Relaxed structures: AgMg(110) on La2O3(0001) (A-type sesquioxide structure)

The metal film is strained to fit the substrate, and the learned potential PET-MAD placed it. DFT then relaxed the substrate's upper half and the film's two nearest planes, with the rest of the film rigid.

The interface (24 Ag, 28 La, 24 Mg and 42 O atoms), relaxed in r2SCAN+rVV10:
118
Lattice="0 6.8046 0 -13.7503 3.4023 0 0 0 30.7155" pbc="T T F"
O -7.852 2.272 5.5
O -3.923 2.272 5.5
O -13.745 5.675 5.5
O -9.816 5.675 5.5
O -5.888 5.675 5.5
O -1.959 5.675 5.5
O -11.781 9.077 5.5
La -1.947 1.147 6.103
La -11.769 4.549 6.103
La -7.84 4.549 6.103
La -3.911 4.549 6.103
La -13.733 7.951 6.103
La -9.804 7.951 6.103
La -5.875 7.951 6.103
O -9.841 3.388 7.606
O -5.912 3.388 7.606
O -1.983 3.388 7.606
O -11.805 6.79 7.606
O -7.876 6.79 7.606
O -3.948 6.79 7.606
O -0.019 6.79 7.606
La -7.853 2.271 9.084
La -3.925 2.271 9.084
La -13.746 5.673 9.084
La -9.818 5.673 9.084
La -5.889 5.673 9.084
La -1.96 5.673 9.084
La -11.782 9.076 9.084
O -1.964 1.134 9.743
O -11.786 4.536 9.743
O -7.857 4.536 9.743
O -3.929 4.536 9.743
O 0 4.536 9.743
O -9.822 7.939 9.743
O -5.893 7.939 9.743
O -7.901 2.248 11.484
O -3.969 2.303 11.476
O -13.708 5.705 11.475
O -9.776 5.652 11.484
O -1.963 5.636 11.737
O -5.878 5.662 11.708
O -11.797 9.064 11.708
La -1.963 1.205 12.214
La -7.856 4.474 12.184
La -11.778 4.601 12.185
La -9.82 7.876 12.185
La -5.899 8.003 12.186
La -3.905 4.464 12.269
La -0.02 4.464 12.268
O -1.965 3.072 13.625
O -6.185 3.195 13.691
O -11.495 6.593 13.693
O -9.729 3.457 13.847
O -13.712 3.862 13.837
O -7.946 6.856 13.846
O -3.958 7.261 13.837
O -3.92 4.635 14.821
O -0.007 4.636 14.819
La -5.877 5.83 15.054
La -1.964 5.84 15.138
La -11.8 9.235 15.055
La -7.933 2.345 15.271
La -3.95 2.332 15.281
La -13.719 5.736 15.282
La -9.742 5.748 15.269
O -1.959 1.184 16.104
O -11.603 4.565 16.071
O -7.549 4.568 16.063
O -10.125 7.971 16.056
O -6.069 7.966 16.066
Mg -6.784 4.432 17.968
Mg -10.886 7.839 17.964
Mg -1.957 1.05 18.097
Mg -11.317 4.433 18.066
Mg -6.343 7.838 18.061
Mg -1.957 4.415 18.418
Ag -4.296 5.878 18.355
Ag -13.37 9.28 18.356
Ag -4.289 2.956 18.53
Ag -13.373 6.357 18.531
Ag -8.795 2.704 18.625
Ag -8.861 6.127 18.621
Ag -6.54 6.053 20.432
Ag -11.114 9.455 20.433
Ag -6.507 2.805 20.484
Mg -13.381 4.398 20.527
Ag -11.155 6.209 20.481
Ag -1.952 6.229 20.541
Mg -4.277 7.8 20.526
Ag -1.955 2.644 20.578
Mg -8.891 4.427 20.711
Mg -8.767 7.827 20.721
Mg -4.197 4.475 20.75
Mg -13.459 7.878 20.751
Mg -1.952 1.034 22.871
Ag -8.827 2.735 22.872
Ag -4.244 2.735 22.872
Mg -11.119 4.437 22.871
Mg -6.536 4.437 22.871
Mg -1.952 4.437 22.871
Ag -13.411 6.138 22.872
Ag -8.827 6.138 22.872
Ag -4.244 6.138 22.872
Mg -11.119 7.839 22.871
Mg -6.536 7.839 22.871
Ag -13.411 9.54 22.872
Ag -6.536 2.735 25.196
Ag -1.952 2.735 25.196
Mg -13.411 4.436 25.196
Mg -8.827 4.437 25.196
Mg -4.244 4.437 25.196
Ag -11.119 6.138 25.196
Ag -6.536 6.138 25.196
Ag -1.952 6.138 25.196
Mg -13.411 7.839 25.196
Mg -8.827 7.839 25.196
Mg -4.244 7.839 25.196
Ag -11.119 9.54 25.196

The strained film alone (24 Ag and 24 Mg atoms), relaxed in r2SCAN+rVV10:
48
Lattice="0 6.8046 0 -13.7503 3.4023 0 0 0 30.7155" pbc="T T F"
Mg -11.131 4.442 18.242
Mg -6.546 4.443 18.247
Mg -1.951 4.439 18.204
Mg -11.117 7.846 18.245
Mg -6.523 7.843 18.242
Mg -1.955 1.036 18.255
Ag -8.817 2.723 18.455
Ag -4.231 2.795 18.455
Ag -8.831 6.145 18.454
Ag -4.233 6.085 18.457
Ag -13.42 6.197 18.455
Ag -13.422 9.491 18.458
Ag -6.532 2.729 20.584
Ag -1.951 2.754 20.577
Mg -13.416 4.435 20.618
Mg -8.823 4.436 20.63
Ag -11.12 6.13 20.583
Ag -6.539 6.144 20.578
Ag -1.951 6.121 20.58
Mg -8.831 7.839 20.639
Mg -4.237 7.838 20.617
Ag -11.112 9.547 20.575
Mg -4.254 4.437 20.656
Mg -13.399 7.841 20.655
Mg -1.952 1.034 22.871
Ag -8.827 2.735 22.872
Ag -4.244 2.735 22.872
Mg -11.119 4.437 22.871
Mg -6.536 4.437 22.871
Mg -1.952 4.437 22.871
Ag -13.411 6.138 22.872
Ag -8.827 6.138 22.872
Ag -4.244 6.138 22.872
Mg -11.119 7.839 22.871
Mg -6.536 7.839 22.871
Ag -13.411 9.54 22.872
Ag -6.536 2.735 25.196
Ag -1.952 2.735 25.196
Mg -13.411 4.436 25.196
Mg -8.827 4.437 25.196
Mg -4.244 4.437 25.196
Ag -11.119 6.138 25.196
Ag -6.536 6.138 25.196
Ag -1.952 6.138 25.196
Mg -13.411 7.839 25.196
Mg -8.827 7.839 25.196
Mg -4.244 7.839 25.196
Ag -11.119 9.54 25.196

The substrate's slab alone (28 La and 42 O atoms), relaxed in r2SCAN+rVV10:
70
Lattice="0 6.8046 0 -13.7503 3.4023 0 0 0 30.7155" pbc="T T F"
O -7.852 2.272 5.5
O -3.923 2.272 5.5
O -13.745 5.675 5.5
O -9.816 5.675 5.5
O -5.888 5.675 5.5
O -1.959 5.675 5.5
O -11.781 9.077 5.5
La -1.947 1.147 6.103
La -11.769 4.549 6.103
La -7.84 4.549 6.103
La -3.911 4.549 6.103
La -13.733 7.951 6.103
La -9.804 7.951 6.103
La -5.875 7.951 6.103
O -9.841 3.388 7.606
O -5.912 3.388 7.606
O -1.983 3.388 7.606
O -11.805 6.79 7.606
O -7.876 6.79 7.606
O -3.948 6.79 7.606
O -0.019 6.79 7.606
La -7.853 2.271 9.084
La -3.925 2.271 9.084
La -13.746 5.673 9.084
La -9.818 5.673 9.084
La -5.889 5.673 9.084
La -1.96 5.673 9.084
La -11.782 9.076 9.084
O -1.964 1.134 9.743
O -11.786 4.536 9.743
O -7.857 4.536 9.743
O -3.929 4.536 9.743
O 0 4.536 9.743
O -9.822 7.939 9.743
O -5.893 7.939 9.743
O -7.857 2.268 11.527
O -3.929 2.268 11.527
O 0 2.268 11.527
O -9.822 5.671 11.527
O -5.893 5.671 11.527
O -1.964 5.671 11.527
O -11.786 9.073 11.527
La -1.964 1.132 12.184
La -11.785 4.534 12.184
La -7.856 4.534 12.184
La -3.928 4.534 12.184
La 0.001 4.534 12.184
La -9.821 7.937 12.184
La -5.892 7.937 12.184
O -0.005 0.007 13.666
O -9.827 3.409 13.666
O -5.898 3.409 13.666
O -1.969 3.409 13.666
O -11.791 6.812 13.666
O -7.862 6.812 13.666
O -3.934 6.812 13.666
La -7.859 2.256 15.169
La -3.93 2.256 15.169
La -0.002 2.256 15.169
La -9.823 5.658 15.169
La -5.895 5.658 15.169
La -1.966 5.658 15.169
La -11.788 9.061 15.169
O -1.968 1.128 15.774
O -11.789 4.53 15.774
O -7.861 4.53 15.774
O -3.932 4.53 15.774
O -0.003 4.53 15.774
O -9.825 7.933 15.774
O -5.896 7.933 15.774

The strained film alone (24 Ag and 24 Mg atoms), relaxed in r2SCAN+rVV10:
48
Lattice="0 6.8046 0 -13.7503 3.4023 0 0 0 30.7155" pbc="T T F"
Mg -11.197 3.318 17.979
Mg -6.613 3.318 17.979
Mg -2.03 3.318 17.979
Mg -11.197 6.72 17.979
Mg -6.613 6.72 17.979
Mg -2.03 6.72 17.979
Ag -4.322 1.617 18.228
Ag -13.489 5.02 18.228
Ag -8.906 5.02 18.228
Ag -4.322 5.02 18.228
Ag -13.489 8.422 18.228
Ag -8.906 8.422 18.228
Ag -2.028 1.617 20.318
Ag -11.195 5.02 20.318
Ag -6.611 5.02 20.318
Ag -2.028 5.02 20.318
Ag -11.195 8.422 20.318
Ag -6.611 8.422 20.318
Mg -8.903 3.318 20.41
Mg -4.32 3.318 20.41
Mg -13.486 6.72 20.41
Mg -8.903 6.72 20.41
Mg -4.32 6.72 20.41
Mg -13.486 10.123 20.41
Ag -4.32 1.617 22.654
Mg -11.195 3.318 22.654
Mg -6.612 3.318 22.654
Mg -2.028 3.318 22.654
Ag -13.487 5.019 22.654
Ag -8.903 5.019 22.654
Ag -4.32 5.019 22.654
Mg -11.195 6.72 22.654
Mg -6.612 6.72 22.654
Mg -2.028 6.72 22.654
Ag -13.487 8.422 22.654
Ag -8.903 8.422 22.654
Ag -2.028 1.617 24.979
Mg -8.903 3.318 24.979
Mg -4.32 3.318 24.979
Ag -11.195 5.019 24.979
Ag -6.612 5.019 24.979
Ag -2.028 5.019 24.979
Mg -13.487 6.72 24.979
Mg -8.903 6.72 24.979
Mg -4.32 6.72 24.979
Ag -11.195 8.422 24.979
Ag -6.612 8.422 24.979
Mg -13.487 10.123 24.979
